Relaxed point defects in NHf3Mg2 (R3m)

Each is one defect in a periodic cell, named by the atoms that it adds and removes. Nearby atoms may have rearranged, and its site needn't be the most stable one. Unless it was free, the lattice is the bulk crystal's, which may come from another functional.

One interstitial He atom (HeHf27Mg18N9, net moment 4.8 μB), relaxed in r2SCAN with the lattice free:
55
Lattice="4.8047 8.3291 0.0043 4.8047 -8.3291 -0.0043 0 7.3969 -12.9442" pbc="T T T"
Hf 3.214 9.254 -11.76
Hf 6.394 9.254 -11.76
Hf 4.804 12.011 -11.759
Hf 4.804 0.93 -11.741
Hf 3.202 3.695 -11.715
Hf 6.406 3.695 -11.715
Hf 1.612 6.466 -11.74
Hf 4.804 6.47 -11.715
Hf 7.996 6.466 -11.74
Hf 4.804 -2.978 -9.183
Hf 3.045 0.079 -9.184
Hf 6.563 0.079 -9.184
Hf 1.585 2.753 -9.181
Hf 4.804 2.764 -9.178
Hf 8.023 2.753 -9.181
Hf 3.201 5.542 -9.175
Hf 6.407 5.542 -9.175
Hf 4.804 8.332 -9.178
He 4.804 -0.939 -8.77
Mg 4.804 0.954 -6.516
Mg 3.198 3.695 -6.538
Mg 6.411 3.695 -6.538
Mg 1.628 6.457 -6.512
Mg 4.804 6.48 -6.536
Mg 7.98 6.457 -6.512
Mg 3.203 9.249 -6.526
Mg 6.405 9.249 -6.526
Mg 4.804 12.027 -6.523
Mg 4.804 -0.925 -3.917
Mg 3.202 1.86 -3.903
Mg 6.406 1.86 -3.903
Mg 1.606 4.627 -3.902
Mg 4.804 4.632 -3.901
Mg 8.002 4.627 -3.902
Mg 3.208 7.401 -3.899
Mg 6.4 7.401 -3.899
Mg 4.804 10.182 -3.898
Hf 4.804 -4.63 -1.336
Hf 3.201 -1.85 -1.338
Hf 6.407 -1.85 -1.338
Hf 1.594 0.924 -1.337
Hf 4.804 0.923 -1.349
Hf 8.014 0.924 -1.337
Hf 3.2 3.705 -1.344
Hf 6.408 3.705 -1.344
Hf 4.804 6.484 -1.334
N 4.804 -2.777 -0.1
N 3.205 -0.006 -0.104
N 6.403 -0.006 -0.104
N 1.597 2.781 -0.1
N 4.804 2.775 -0.118
N 8.011 2.781 -0.1
N 3.195 5.555 -0.1
N 6.413 5.555 -0.1
N 4.804 8.33 -0.074
